Relaxed structures: P63/mmc MoSe2(0001) on R-3m NaN3(01-12)

10 cells of MoSe2(0001) on 5 of NaN3(01-12), with [14-50] along [4-3-11]; the film is strained by +2.5% and +0.1% in the plane and −0.6% along its normal. The learned potential PET-MAD placed the film on the substrate, for up to three pairs of terminations. DFT then relaxed up to 6 Å on each side of the interface, with the rest of the substrate held and the rest of the film rigid, and the same atoms of each slab alone.

The interface (40 Mo, 105 N, 35 Na and 80 Se atoms), relaxed in r2SCAN+rVV10:
260
Lattice="-7.1029 5.4821 0 -3.5514 -10.9642 0 0 0 57.6" pbc="T T F"
N -5.342 -8.604 7.042
N -8.893 -3.121 7.042
N -5.342 -3.121 7.042
N -1.79 -3.121 7.042
N -5.342 2.361 7.042
N -8.888 -4.25 7.335
N -5.337 -4.25 7.335
N -1.785 -4.25 7.335
N -5.337 1.232 7.335
N -1.785 1.232 7.335
Na -7.113 -7.015 7.377
Na -3.562 -7.015 7.377
Na -7.113 -1.533 7.377
Na -3.562 -1.533 7.377
Na -7.113 3.949 7.377
N -8.884 -5.391 7.63
N -5.333 -5.391 7.63
N -1.782 -5.391 7.63
N -5.333 0.092 7.63
N -1.782 0.092 7.63
N -7.114 -7.394 9.818
N -3.562 -7.394 9.818
N -7.114 -1.912 9.818
N -3.562 -1.912 9.818
N -7.114 3.57 9.818
N -3.556 -8.499 10.201
Na -8.883 -5.756 10.153
Na -5.331 -5.756 10.153
N -7.107 -3.017 10.201
N -3.556 -3.017 10.201
Na -8.883 -0.273 10.153
Na -5.331 -0.273 10.153
Na -1.78 -0.273 10.153
N -7.107 2.465 10.201
N -3.556 2.465 10.201
N -3.549 -9.606 10.589
N -7.1 -4.123 10.589
N -3.549 -4.123 10.589
N -7.1 1.359 10.589
N -3.549 1.359 10.589
N -8.879 -6.249 12.594
N -5.327 -6.249 12.594
N -8.879 -0.767 12.594
N -5.327 -0.767 12.594
N -1.776 -0.767 12.594
Na -3.551 -10.084 13.035
N -5.327 -7.343 13.035
Na -7.103 -4.602 13.035
Na -3.551 -4.602 13.035
N -8.879 -1.86 13.035
N -5.327 -1.86 13.035
N -1.776 -1.86 13.035
Na -7.103 0.881 13.035
Na -3.551 0.881 13.035
N -5.327 3.622 13.035
N -5.327 -8.436 13.476
N -8.879 -2.954 13.476
N -5.327 -2.954 13.476
N -1.776 -2.954 13.476
N -5.327 2.528 13.476
N -3.551 -10.581 15.446
N -7.103 -5.099 15.446
N -3.551 -5.099 15.446
N -7.103 0.383 15.446
N -3.551 0.383 15.446
Na -5.327 -8.933 15.887
N -7.103 -6.192 15.887
N -3.551 -6.192 15.887
Na -8.879 -3.451 15.887
Na -5.327 -3.451 15.887
Na -1.776 -3.451 15.887
N -7.103 -0.71 15.887
N -3.551 -0.71 15.887
Na -5.327 2.031 15.887
N -7.103 4.772 15.887
N -7.103 -7.286 16.328
N -3.551 -7.286 16.328
N -7.103 -1.803 16.328
N -3.551 -1.803 16.328
N -7.103 3.679 16.328
N -5.327 -9.431 18.298
N -8.879 -3.948 18.298
N -5.327 -3.948 18.298
N -1.776 -3.948 18.298
N -5.327 1.534 18.298
Na -7.103 -7.783 18.739
Na -3.551 -7.783 18.739
N -8.879 -5.042 18.739
N -5.327 -5.042 18.739
N -1.776 -5.042 18.739
Na -7.103 -2.301 18.739
Na -3.551 -2.301 18.739
N -5.327 0.44 18.739
N -1.776 0.44 18.739
Na -7.103 3.181 18.739
N -8.879 -6.135 19.18
N -5.327 -6.135 19.18
N -8.879 -0.653 19.18
N -5.327 -0.653 19.18
N -1.776 -0.653 19.18
N -3.578 -8.246 21.218
N -7.129 -2.773 21.2
N -3.553 -2.765 21.2
N -7.089 2.714 21.219
N -3.546 2.724 21.231
N -3.546 -9.365 21.568
Na -8.865 -6.62 21.605
Na -5.331 -6.599 21.604
N -7.118 -3.879 21.592
N -3.552 -3.873 21.586
Na -8.902 -1.139 21.605
Na -5.348 -1.143 21.589
Na -1.766 -1.131 21.589
N -7.112 1.595 21.572
N -3.557 1.594 21.552
N -3.516 -10.482 21.92
N -7.134 0.479 21.927
N -3.567 0.469 21.872
N -7.107 -4.982 21.987
N -3.553 -4.978 21.974
N -5.315 -6.911 24.143
N -5.355 -1.492 24.122
N -1.783 -1.464 24.119
N -8.887 -1.463 24.158
N -5.331 4.019 24.194
N -5.325 -8.082 24.265
Na -3.565 0.122 24.303
N -5.334 2.85 24.333
Na -3.548 -10.82 24.355
N -5.335 -9.243 24.386
Na -7.11 -5.344 24.418
Na -3.55 -5.327 24.404
N -8.886 -2.608 24.428
N -5.348 -2.632 24.416
N -1.777 -2.608 24.397
Na -7.12 0.131 24.355
N -5.335 1.693 24.485
N -5.341 -3.76 24.719
N -8.886 -3.742 24.708
N -1.769 -3.739 24.689
Se -3.029 -7.381 27.632
Se -6.229 -6.281 27.643
Se -3.731 -4.089 27.64
Se -6.936 -2.987 27.633
Se -1.237 -1.893 27.646
Se -4.436 -0.795 27.641
Se -7.631 0.297 27.642
Se -9.422 -5.195 27.656
Se -1.961 1.388 27.657
Se -5.149 2.501 27.658
Mo -4.921 -7.735 29.284
Mo -8.118 -6.637 29.302
Mo -2.434 -5.545 29.277
Mo -5.633 -4.441 29.276
Mo -8.829 -3.349 29.28
Mo -3.138 -2.256 29.282
Mo -6.339 -1.16 29.282
Mo -0.662 -0.063 29.3
Mo -3.857 1.038 29.295
Mo -7.048 2.132 29.289
Se -3.022 -7.376 30.921
Se -6.212 -6.274 30.928
Se -9.417 -5.177 30.937
Se -3.733 -4.091 30.92
Se -6.931 -2.992 30.922
Se -1.249 -1.901 30.934
Se -4.442 -0.805 30.926
Se -7.64 0.292 30.924
Se -1.96 1.4 30.937
Se -5.156 2.491 30.94
Se -4.923 -7.739 34.115
Se -8.12 -6.642 34.115
Se -2.437 -5.546 34.115
Se -5.634 -4.449 34.115
Se -8.83 -3.353 34.115
Se -3.148 -2.256 34.115
Se -6.344 -1.16 34.115
Se -0.662 -0.064 34.115
Se -3.858 1.033 34.115
Se -7.054 2.129 34.115
Mo -3.024 -7.38 35.762
Mo -6.22 -6.283 35.762
Mo -9.416 -5.187 35.762
Mo -3.734 -4.091 35.762
Mo -6.93 -2.994 35.762
Mo -1.248 -1.898 35.762
Mo -4.444 -0.801 35.762
Mo -7.641 0.295 35.762
Mo -1.958 1.391 35.762
Mo -5.155 2.488 35.762
Se -4.921 -7.739 37.408
Se -8.118 -6.643 37.408
Se -2.435 -5.546 37.408
Se -5.632 -4.45 37.408
Se -8.828 -3.353 37.408
Se -3.146 -2.257 37.408
Se -6.342 -1.161 37.408
Se -0.659 -0.064 37.408
Se -3.856 1.032 37.408
Se -7.052 2.129 37.408
Se -3.022 -7.381 40.635
Se -6.218 -6.285 40.635
Se -9.415 -5.188 40.635
Se -3.732 -4.092 40.635
Se -6.929 -2.995 40.635
Se -1.246 -1.899 40.635
Se -4.443 -0.802 40.635
Se -7.639 0.294 40.635
Se -1.956 1.391 40.635
Se -5.153 2.487 40.635
Mo -4.921 -7.739 42.28
Mo -8.117 -6.643 42.28
Mo -2.435 -5.546 42.28
Mo -5.631 -4.45 42.28
Mo -8.828 -3.353 42.28
Mo -3.145 -2.257 42.28
Mo -6.342 -1.161 42.28
Mo -0.659 -0.064 42.28
Mo -3.856 1.032 42.28
Mo -7.052 2.129 42.28
Se -3.023 -7.38 43.926
Se -6.219 -6.284 43.926
Se -9.415 -5.187 43.926
Se -3.733 -4.091 43.926
Se -6.929 -2.995 43.926
Se -1.247 -1.898 43.926
Se -4.443 -0.802 43.926
Se -7.64 0.295 43.926
Se -1.957 1.391 43.926
Se -5.154 2.488 43.926
Se -4.934 -7.727 47.197
Se -8.131 -6.63 47.197
Se -2.448 -5.534 47.197
Se -5.645 -4.437 47.197
Se -8.841 -3.341 47.197
Se -3.159 -2.244 47.197
Se -6.355 -1.148 47.197
Se -0.673 -0.052 47.197
Se -3.869 1.045 47.197
Se -7.065 2.141 47.197
Mo -3.035 -7.369 48.833
Mo -6.232 -6.273 48.833
Mo -9.428 -5.176 48.833
Mo -3.746 -4.08 48.833
Mo -6.942 -2.984 48.833
Mo -1.26 -1.887 48.833
Mo -4.456 -0.791 48.833
Mo -7.652 0.306 48.833
Mo -1.97 1.402 48.833
Mo -5.166 2.498 48.833
Se -4.935 -7.728 50.473
Se -8.131 -6.632 50.473
Se -2.449 -5.535 50.473
Se -5.645 -4.439 50.473
Se -8.841 -3.343 50.473
Se -3.159 -2.246 50.473
Se -6.355 -1.15 50.473
Se -0.673 -0.053 50.473
Se -3.869 1.043 50.473
Se -7.065 2.14 50.473

The strained slab of P63/mmc MoSe2(0001) alone (40 Mo and 80 Se atoms), relaxed in r2SCAN+rVV10:
120
Lattice="-7.1029 5.4821 0 -3.5514 -10.9642 0 0 0 36" pbc="T T F"
Se -3.044 -7.367 6.559
Se -6.241 -6.271 6.559
Se -9.437 -5.174 6.559
Se -3.755 -4.078 6.559
Se -6.951 -2.981 6.559
Se -1.269 -1.885 6.559
Se -4.465 -0.789 6.559
Se -7.661 0.308 6.559
Se -1.979 1.404 6.559
Se -5.175 2.501 6.559
Mo -4.942 -7.726 8.2
Mo -8.138 -6.629 8.2
Mo -2.456 -5.533 8.2
Mo -5.652 -4.436 8.2
Mo -8.848 -3.34 8.2
Mo -3.166 -2.243 8.2
Mo -6.362 -1.147 8.2
Mo -0.68 -0.051 8.2
Mo -3.876 1.046 8.2
Mo -7.073 2.142 8.2
Se -3.044 -7.367 9.843
Se -6.241 -6.271 9.843
Se -9.437 -5.174 9.843
Se -3.755 -4.078 9.843
Se -6.951 -2.981 9.843
Se -1.269 -1.885 9.843
Se -4.465 -0.789 9.843
Se -7.661 0.308 9.843
Se -1.979 1.404 9.843
Se -5.175 2.501 9.843
Se -4.958 -7.711 13.107
Se -8.155 -6.614 13.107
Se -2.472 -5.518 13.107
Se -5.669 -4.422 13.107
Se -8.865 -3.325 13.107
Se -3.183 -2.229 13.107
Se -6.379 -1.132 13.107
Se -0.697 -0.036 13.107
Se -3.893 1.061 13.107
Se -7.089 2.157 13.107
Mo -3.059 -7.352 14.754
Mo -6.255 -6.256 14.754
Mo -9.452 -5.159 14.754
Mo -3.769 -4.063 14.754
Mo -6.965 -2.967 14.754
Mo -1.283 -1.87 14.754
Mo -4.48 -0.774 14.754
Mo -7.676 0.323 14.754
Mo -1.994 1.419 14.754
Mo -5.19 2.516 14.754
Se -4.956 -7.711 16.4
Se -8.153 -6.615 16.4
Se -2.47 -5.519 16.4
Se -5.667 -4.422 16.4
Se -8.863 -3.326 16.4
Se -3.181 -2.229 16.4
Se -6.377 -1.133 16.4
Se -0.695 -0.036 16.4
Se -3.891 1.06 16.4
Se -7.087 2.156 16.4
Se -3.057 -7.353 19.627
Se -6.253 -6.257 19.627
Se -9.45 -5.16 19.627
Se -3.767 -4.064 19.627
Se -6.964 -2.968 19.627
Se -1.281 -1.871 19.627
Se -4.478 -0.775 19.627
Se -7.674 0.322 19.627
Se -1.992 1.418 19.627
Se -5.188 2.515 19.627
Mo -4.956 -7.711 21.272
Mo -8.152 -6.615 21.272
Mo -2.47 -5.518 21.272
Mo -5.666 -4.422 21.272
Mo -8.863 -3.326 21.272
Mo -3.18 -2.229 21.272
Mo -6.377 -1.133 21.272
Mo -0.694 -0.036 21.272
Mo -3.891 1.06 21.272
Mo -7.087 2.156 21.272
Se -3.058 -7.353 22.918
Se -6.254 -6.256 22.918
Se -9.451 -5.16 22.918
Se -3.768 -4.063 22.918
Se -6.965 -2.967 22.918
Se -1.282 -1.87 22.918
Se -4.479 -0.774 22.918
Se -7.675 0.322 22.918
Se -1.992 1.419 22.918
Se -5.189 2.515 22.918
Se -4.97 -7.699 26.189
Se -8.166 -6.602 26.189
Se -2.484 -5.506 26.189
Se -5.68 -4.41 26.189
Se -8.876 -3.313 26.189
Se -3.194 -2.217 26.189
Se -6.39 -1.12 26.189
Se -0.708 -0.024 26.189
Se -3.904 1.073 26.189
Se -7.1 2.169 26.189
Mo -3.071 -7.342 27.825
Mo -6.267 -6.245 27.825
Mo -9.463 -5.149 27.825
Mo -3.781 -4.052 27.825
Mo -6.977 -2.956 27.825
Mo -1.295 -1.86 27.825
Mo -4.491 -0.763 27.825
Mo -7.687 0.333 27.825
Mo -2.005 1.43 27.825
Mo -5.201 2.526 27.825
Se -4.97 -7.7 29.465
Se -8.166 -6.604 29.465
Se -2.484 -5.508 29.465
Se -5.68 -4.411 29.465
Se -8.876 -3.315 29.465
Se -3.194 -2.218 29.465
Se -6.39 -1.122 29.465
Se -0.708 -0.026 29.465
Se -3.904 1.071 29.465
Se -7.101 2.167 29.465
